Relaxed structures from a DFT study of Cl substituting for Mo at the (114)[1-10] symmetric tilt grain boundary in C11b MoSi2

They can include metastable forms and reference structures, such as a clean host or a free molecule. Learned potentials proposed many of the starting structures, and made any amorphous part.

A slab (48 Mo and 96 Si atoms, net moment 0.9 μB), relaxed in r2SCAN with the first 24 atoms held:
144
Lattice="6.792 -5.9819 0 6.792 5.9819 0 0 0 35.92" pbc="T T F"
Si 2.052 0.13 16.226
Si 6.58 0.13 16.226
Si 11.108 0.13 16.226
Si 6.548 -2.53 16.537
Si 4.284 3.452 16.537
Si 8.812 3.452 16.537
Mo 6.553 -5.111 17.121
Mo 4.289 0.871 17.121
Mo 8.817 0.871 17.121
Si 4.532 -1.551 17.494
Si 9.06 -1.551 17.494
Si 6.796 4.431 17.494
Si 7.612 -3.339 18.455
Si 5.348 2.643 18.455
Si 9.876 2.643 18.455
Mo 2.321 -0.945 18.718
Mo 6.849 -0.945 18.718
Mo 11.377 -0.945 18.718
Si 2.659 1.523 19.21
Si 7.187 1.523 19.21
Si 11.715 1.523 19.21
Si 4.719 -1.729 19.872
Si 9.247 -1.729 19.872
Si 6.983 4.253 19.872
Mo 6.335 5.54 6
Si 6.727 3.189 6.152
Si 4.472 -2.694 6.481
Si 8.937 -3.156 6.588
Mo 6.592 0.889 6.892
Mo 11.103 0.892 6.922
Si 11.057 -1.651 7.141
Si 6.632 -1.605 7.199
Si 2.033 -1.581 7.252
Si 6.597 -4.144 7.506
Si 4.339 1.727 7.634
Si 8.792 1.799 7.608
Mo 4.298 -0.812 8.267
Mo 8.876 -0.825 8.26
Mo 6.565 5.182 8.328
Si 6.571 2.611 8.722
Si 4.301 -3.368 8.797
Si 8.847 -3.313 8.878
Si 2.059 0.015 9.202
Si 6.581 0.061 9.223
Si 11.098 0.053 9.277
Mo 6.573 -2.494 9.712
Mo 4.348 3.494 9.709
Mo 8.822 3.481 9.716
Si 6.581 -5.029 10.205
Si 4.323 0.937 10.18
Si 8.834 0.94 10.194
Si 4.306 -1.63 10.68
Si 8.853 -1.615 10.683
Si 6.58 4.296 10.776
Mo 2.06 1.779 11.193
Mo 6.582 1.768 11.226
Mo 11.1 1.781 11.225
Si 2.052 -0.77 11.692
Si 6.574 -0.784 11.704
Si 11.111 -0.776 11.717
Si 6.577 -3.354 12.177
Si 4.324 2.622 12.178
Si 8.841 2.624 12.185
Mo 4.31 0.066 12.674
Mo 8.845 0.061 12.673
Mo 13.376 0.07 12.686
Si 4.311 -2.502 13.209
Si 8.844 -2.507 13.207
Si 6.58 3.468 13.225
Si 2.052 0.902 13.681
Si 6.577 0.906 13.673
Si 11.104 0.907 13.683
Mo 2.053 -1.634 14.18
Mo 6.584 -1.634 14.173
Mo 11.108 -1.635 14.178
Si 6.584 -4.225 14.68
Si 4.316 1.755 14.678
Si 8.845 1.755 14.681
Si 4.313 -0.771 15.111
Si 8.839 -0.773 15.114
Si 6.575 5.21 15.117
Mo 4.328 -3.342 15.623
Mo 8.855 -3.34 15.623
Mo 6.589 2.638 15.628
Mo 7.046 -5.198 20.284
Mo 4.782 0.784 20.284
Mo 9.309 0.783 20.284
Si 6.971 -2.633 20.782
Si 4.707 3.349 20.782
Si 9.235 3.349 20.781
Si 2.488 -0.047 21.236
Si 7.016 -0.047 21.236
Si 11.544 -0.047 21.236
Mo 4.739 -3.474 21.733
Mo 9.266 -3.474 21.733
Mo 7.002 2.508 21.734
Si 4.746 -0.903 22.273
Si 9.274 -0.903 22.273
Si 7.01 5.079 22.273
Si 7.003 -4.332 22.712
Si 4.739 1.65 22.712
Si 9.267 1.65 22.712
Mo 2.486 -1.77 23.214
Mo 7.014 -1.77 23.214
Mo 11.542 -1.77 23.214
Si 2.48 0.789 23.738
Si 7.008 0.789 23.738
Si 11.536 0.789 23.737
Si 4.748 -2.626 24.199
Si 9.276 -2.626 24.199
Si 7.012 3.356 24.199
Mo 0.217 -0.058 24.69
Mo 4.745 -0.058 24.69
Mo 9.273 -0.058 24.69
Si 7.013 -3.471 25.228
Si 4.749 2.511 25.228
Si 9.277 2.51 25.228
Si 2.482 -0.903 25.708
Si 7.01 -0.903 25.708
Si 11.538 -0.903 25.708
Mo 2.482 1.648 26.192
Mo 7.01 1.648 26.192
Mo 11.538 1.648 26.192
Si 4.745 -1.773 26.679
Si 9.273 -1.773 26.679
Si 7.009 4.209 26.679
Si 7.031 -5.212 27.121
Si 4.767 0.77 27.121
Si 9.295 0.77 27.121
Mo 7.006 -2.632 27.639
Mo 4.742 3.349 27.639
Mo 9.27 3.349 27.639
Si 2.47 -0.081 28.255
Si 6.998 -0.081 28.255
Si 11.526 -0.081 28.255
Si 4.682 -3.394 28.65
Si 9.21 -3.394 28.65
Si 6.946 2.588 28.65
Mo 4.742 -0.887 29.031
Mo 9.27 -0.887 29.031
Mo 7.006 5.095 29.031
Si 6.708 -4.492 29.422
Si 4.444 1.49 29.422
Si 8.972 1.49 29.422

A slab (48 Mo and 96 Si atoms, net moment 0.3 μB), relaxed in r2SCAN with the first 24 atoms held:
144
Lattice="6.792 -5.9819 0 6.792 5.9819 0 0 0 35.92" pbc="T T F"
Si 2.052 0.13 16.226
Si 6.58 0.13 16.226
Si 11.108 0.13 16.226
Si 6.548 -2.53 16.537
Si 4.284 3.452 16.537
Si 8.812 3.452 16.537
Mo 6.553 -5.111 17.121
Mo 4.289 0.871 17.121
Mo 8.817 0.871 17.121
Si 4.532 -1.551 17.494
Si 9.06 -1.551 17.494
Si 6.796 4.431 17.494
Si 7.612 -3.339 18.455
Si 5.348 2.643 18.455
Si 9.876 2.643 18.455
Mo 2.321 -0.945 18.718
Mo 6.849 -0.945 18.718
Mo 11.377 -0.945 18.718
Si 2.659 1.523 19.21
Si 7.187 1.523 19.21
Si 11.715 1.523 19.21
Si 4.719 -1.729 19.872
Si 9.247 -1.729 19.872
Si 6.983 4.253 19.872
Mo 6.579 5.557 5.984
Si 6.569 3.172 6.157
Si 4.328 -2.696 6.479
Si 8.81 -2.696 6.478
Mo 1.983 0.895 6.895
Mo 6.579 0.881 6.902
Mo 11.175 0.896 6.896
Si 2.041 -1.619 7.156
Si 6.578 -1.609 7.222
Si 11.114 -1.619 7.158
Si 6.579 -4.087 7.533
Si 4.339 1.781 7.592
Si 8.819 1.781 7.592
Mo 4.296 -0.81 8.235
Mo 8.862 -0.809 8.234
Mo 6.579 5.169 8.332
Si 6.579 2.612 8.729
Si 4.326 -3.381 8.807
Si 8.833 -3.381 8.806
Si 2.051 0.046 9.247
Si 11.108 0.046 9.247
Si 6.578 0.052 9.23
Mo 6.579 -2.493 9.728
Mo 4.329 3.485 9.7
Mo 8.828 3.486 9.7
Si 6.579 -5.036 10.222
Si 4.317 0.936 10.194
Si 8.841 0.937 10.193
Si 4.304 -1.634 10.671
Si 8.854 -1.634 10.671
Si 6.579 4.288 10.773
Mo 2.058 1.778 11.224
Mo 6.58 1.766 11.218
Mo 11.102 1.778 11.223
Si 2.054 -0.778 11.706
Si 6.579 -0.788 11.704
Si 11.105 -0.778 11.706
Si 6.58 -3.354 12.182
Si 4.317 2.625 12.175
Si 8.844 2.625 12.175
Mo 4.314 0.063 12.675
Mo 8.844 0.063 12.675
Mo 13.371 0.065 12.686
Si 4.313 -2.504 13.208
Si 8.843 -2.504 13.208
Si 6.578 3.465 13.225
Si 2.052 0.905 13.682
Si 6.578 0.904 13.674
Si 11.104 0.905 13.682
Mo 2.053 -1.635 14.18
Mo 6.582 -1.635 14.179
Mo 11.111 -1.636 14.18
Si 6.581 -4.226 14.679
Si 4.317 1.754 14.677
Si 8.846 1.754 14.677
Si 4.312 -0.773 15.111
Si 8.839 -0.773 15.111
Si 6.575 5.209 15.117
Mo 4.326 -3.341 15.626
Mo 8.855 -3.341 15.626
Mo 6.59 2.638 15.628
Mo 7.044 -5.198 20.285
Mo 4.783 0.783 20.285
Mo 9.309 0.783 20.29
Si 6.972 -2.632 20.783
Si 9.235 3.349 20.78
Si 4.707 3.35 20.781
Si 2.489 -0.046 21.231
Si 7.018 -0.049 21.235
Si 11.542 -0.047 21.235
Mo 4.736 -3.475 21.74
Mo 9.267 -3.472 21.735
Mo 7.003 2.507 21.735
Si 4.745 -0.901 22.273
Si 9.272 -0.905 22.279
Si 7.009 5.08 22.27
Si 7.005 -4.33 22.711
Si 9.266 1.647 22.716
Si 4.738 1.651 22.711
Mo 2.486 -1.773 23.213
Mo 7.018 -1.767 23.217
Mo 11.535 -1.765 23.215
Si 2.481 0.788 23.727
Si 6.999 0.789 23.735
Si 11.541 0.789 23.739
Si 4.752 -2.623 24.197
Si 9.274 -2.618 24.217
Si 7.008 3.359 24.191
Mo 0.224 -0.057 24.681
Mo 4.743 -0.059 24.685
Mo 9.272 -0.06 24.74
Si 7.018 -3.469 25.225
Si 4.744 2.509 25.222
Si 9.27 2.526 25.222
Si 2.49 -0.897 25.707
Si 7.008 -0.899 25.722
Si 11.532 -0.912 25.699
Mo 2.488 1.646 26.175
Mo 11.548 1.643 26.192
Mo 6.988 1.66 26.164
Si 4.734 -1.769 26.681
Si 7.017 4.219 26.656
Si 9.279 -1.798 26.756
Si 7.039 -5.216 27.125
Si 4.77 0.77 27.14
Si 9.287 0.852 27.089
Mo 7.003 -2.648 27.635
Mo 4.758 3.343 27.649
Mo 9.263 3.35 27.613
Si 6.962 -0.119 28.222
Si 11.626 -0.087 28.192
Si 2.484 -0.069 28.263
Si 9.217 -3.453 28.599
Si 7.022 2.596 28.619
Si 4.669 -3.428 28.671
Mo 4.725 -0.901 29.031
Mo 7.037 5.099 29.014
Si 6.846 -4.462 29.439
Si 8.868 1.08 29.396
Si 4.455 1.494 29.457
